Relaxed structures from a DFT study of CH2C(O)CHC(CH2)O adsorbed on Ru(0001) precovered with 3.9 O per nm²

They can include metastable forms and reference structures, such as a clean host or a free molecule. Learned potentials proposed many of the starting structures, and made any amorphous part.

A slab (C5H5O6Ru64), relaxed in rev-vdW-DF2 with the first 32 atoms held:
80
Lattice="10.8425 0 0 -5.4212 9.3898 0 0 0 22.5" pbc="T T F"
Ru 0 1.565 6
Ru 2.711 1.565 6
Ru 5.421 1.565 6
Ru 8.132 1.565 6
Ru -1.355 3.912 6
Ru 1.355 3.912 6
Ru 4.066 3.912 6
Ru 6.777 3.912 6
Ru -2.711 6.26 6
Ru 0 6.26 6
Ru 2.711 6.26 6
Ru 5.421 6.26 6
Ru -4.066 8.607 6
Ru -1.355 8.607 6
Ru 1.355 8.607 6
Ru 4.066 8.607 6
Ru 1.355 0.783 8.138
Ru 4.066 0.783 8.138
Ru 6.777 0.783 8.138
Ru 9.487 0.783 8.138
Ru 0 3.13 8.138
Ru 2.711 3.13 8.138
Ru 5.421 3.13 8.138
Ru 8.132 3.13 8.138
Ru -1.355 5.477 8.138
Ru 1.355 5.477 8.138
Ru 4.066 5.477 8.138
Ru 6.777 5.477 8.138
Ru -2.711 7.825 8.138
Ru 0 7.825 8.138
Ru 2.711 7.825 8.138
Ru 5.421 7.825 8.138
Ru 4.069 3.899 10.24
Ru 0.005 1.566 10.262
Ru 2.699 1.576 10.288
Ru 5.436 1.568 10.291
Ru 8.129 1.565 10.268
Ru -1.341 3.909 10.254
Ru 1.37 3.9 10.27
Ru 6.768 3.907 10.261
Ru -2.705 6.27 10.277
Ru -0.002 6.276 10.289
Ru 2.726 6.263 10.306
Ru 5.415 6.26 10.304
Ru -4.055 8.598 10.258
Ru -1.349 8.588 10.255
Ru 1.354 8.597 10.257
Ru 4.069 8.599 10.307
Ru 8.098 3.131 12.323
Ru -1.345 5.477 12.348
Ru 1.33 5.476 12.311
Ru 4.065 0.804 12.37
Ru 9.483 0.823 12.351
Ru 1.351 0.853 12.361
Ru 6.774 0.858 12.367
Ru 0.065 3.124 12.354
Ru 2.668 3.078 12.369
Ru 5.463 3.062 12.363
Ru 6.798 5.469 12.353
Ru 4.06 5.559 12.399
Ru -2.687 7.801 12.405
Ru -0.014 7.796 12.418
Ru 2.796 7.77 12.399
Ru 5.342 7.778 12.394
O 4.063 3.904 13.542
O -4.154 8.64 13.55
O 1.456 8.634 13.549
O -1.351 8.665 13.64
O 9.414 1.089 14.386
C -1.299 2.408 14.439
O -1.513 5.372 14.383
C 0.027 2.97 14.536
C 8.296 3.186 14.469
C -2.615 4.65 14.46
C 6.953 5.337 14.529
H 0.772 2.246 14.883
H 7.448 2.66 14.918
H 6.114 4.748 14.917
H 7.016 6.352 14.934
H 0.107 3.967 14.971

A slab (C5H5O6Ru64), relaxed in rev-vdW-DF2 with the first 32 atoms held:
80
Lattice="10.8425 0 0 -5.4212 9.3898 0 0 0 22.5" pbc="T T F"
Ru 0 1.565 6
Ru 2.711 1.565 6
Ru 5.421 1.565 6
Ru 8.132 1.565 6
Ru -1.355 3.912 6
Ru 1.355 3.912 6
Ru 4.066 3.912 6
Ru 6.777 3.912 6
Ru -2.711 6.26 6
Ru 0 6.26 6
Ru 2.711 6.26 6
Ru 5.421 6.26 6
Ru -4.066 8.607 6
Ru -1.355 8.607 6
Ru 1.355 8.607 6
Ru 4.066 8.607 6
Ru 1.355 0.783 8.138
Ru 4.066 0.783 8.138
Ru 6.777 0.783 8.138
Ru 9.487 0.783 8.138
Ru 0 3.13 8.138
Ru 2.711 3.13 8.138
Ru 5.421 3.13 8.138
Ru 8.132 3.13 8.138
Ru -1.355 5.477 8.138
Ru 1.355 5.477 8.138
Ru 4.066 5.477 8.138
Ru 6.777 5.477 8.138
Ru -2.711 7.825 8.138
Ru 0 7.825 8.138
Ru 2.711 7.825 8.138
Ru 5.421 7.825 8.138
Ru -4.059 8.602 10.25
Ru 0.008 1.558 10.266
Ru 2.694 1.563 10.274
Ru 5.442 1.567 10.277
Ru 8.124 1.562 10.263
Ru -1.341 3.914 10.258
Ru 1.362 3.903 10.273
Ru 4.073 3.911 10.251
Ru 6.773 3.902 10.252
Ru -2.703 6.264 10.271
Ru 0 6.264 10.281
Ru 2.725 6.265 10.281
Ru 5.413 6.261 10.313
Ru -1.36 8.589 10.28
Ru 1.365 8.603 10.252
Ru 4.061 8.599 10.319
Ru 4.066 0.779 12.299
Ru 8.101 3.119 12.324
Ru 1.369 0.85 12.364
Ru 9.471 0.812 12.357
Ru 6.745 0.853 12.36
Ru 0.064 3.12 12.359
Ru 2.671 3.055 12.362
Ru 5.471 3.068 12.352
Ru 6.777 5.447 12.353
Ru -1.336 5.506 12.356
Ru 1.326 5.453 12.373
Ru 4.076 5.516 12.444
Ru -2.634 7.793 12.374
Ru -0.09 7.823 12.371
Ru 2.755 7.805 12.446
Ru 5.377 7.798 12.393
O -4.05 8.615 13.533
O 4.086 3.803 13.565
O 1.286 8.668 13.553
O 2.615 6.192 13.673
O 9.407 1.081 14.39
C -1.304 2.401 14.442
O -1.526 5.369 14.397
C 0.019 2.963 14.54
C 8.29 3.178 14.468
C -2.624 4.643 14.46
C 6.937 5.32 14.525
H 0.766 2.241 14.887
H 7.441 2.649 14.911
H 6.103 4.73 14.921
H 6.993 6.338 14.926
H 0.102 3.963 14.97

A slab (C5H5O6Ru64), relaxed in rev-vdW-DF2 with the first 32 atoms held:
80
Lattice="10.8425 0 0 -5.4212 9.3898 0 0 0 22.5" pbc="T T F"
Ru 0 1.565 6
Ru 2.711 1.565 6
Ru 5.421 1.565 6
Ru 8.132 1.565 6
Ru -1.355 3.912 6
Ru 1.355 3.912 6
Ru 4.066 3.912 6
Ru 6.777 3.912 6
Ru -2.711 6.26 6
Ru 0 6.26 6
Ru 2.711 6.26 6
Ru 5.421 6.26 6
Ru -4.066 8.607 6
Ru -1.355 8.607 6
Ru 1.355 8.607 6
Ru 4.066 8.607 6
Ru 1.355 0.783 8.138
Ru 4.066 0.783 8.138
Ru 6.777 0.783 8.138
Ru 9.487 0.783 8.138
Ru 0 3.13 8.138
Ru 2.711 3.13 8.138
Ru 5.421 3.13 8.138
Ru 8.132 3.13 8.138
Ru -1.355 5.477 8.138
Ru 1.355 5.477 8.138
Ru 4.066 5.477 8.138
Ru 6.777 5.477 8.138
Ru -2.711 7.825 8.138
Ru 0 7.825 8.138
Ru 2.711 7.825 8.138
Ru 5.421 7.825 8.138
Ru 5.439 1.564 10.247
Ru -1.339 3.916 10.249
Ru -4.056 8.603 10.243
Ru 0.007 1.556 10.267
Ru 2.704 1.551 10.267
Ru 8.12 1.557 10.281
Ru 1.347 3.913 10.263
Ru 4.081 3.914 10.283
Ru 6.772 3.905 10.254
Ru -2.706 6.264 10.28
Ru 0.01 6.252 10.284
Ru 2.718 6.263 10.268
Ru 5.422 6.262 10.292
Ru -1.364 8.604 10.296
Ru 1.368 8.608 10.261
Ru 4.06 8.599 10.323
Ru 2.678 3.088 12.293
Ru 8.138 3.135 12.313
Ru 1.38 0.836 12.358
Ru 4.029 0.8 12.363
Ru 6.788 0.776 12.406
Ru 9.465 0.813 12.367
Ru 0.048 3.117 12.351
Ru 5.395 3.187 12.361
Ru 1.341 5.424 12.364
Ru 4.134 5.432 12.38
Ru 6.746 5.424 12.372
Ru -1.336 5.502 12.353
Ru -2.627 7.808 12.381
Ru -0.07 7.799 12.383
Ru 2.743 7.831 12.436
Ru 5.388 7.806 12.382
O -4.047 8.613 13.54
O 5.363 1.636 13.591
O 2.745 6.138 13.591
O 1.291 8.553 13.617
O 9.429 1.083 14.399
C -1.288 2.402 14.444
O -1.52 5.368 14.398
C 0.035 2.968 14.535
C 8.304 3.174 14.459
C -2.613 4.637 14.465
C 6.947 5.31 14.549
H 0.784 2.25 14.883
H 7.446 2.634 14.874
H 7.005 6.333 14.935
H 0.115 3.97 14.96
H 6.127 4.722 14.976
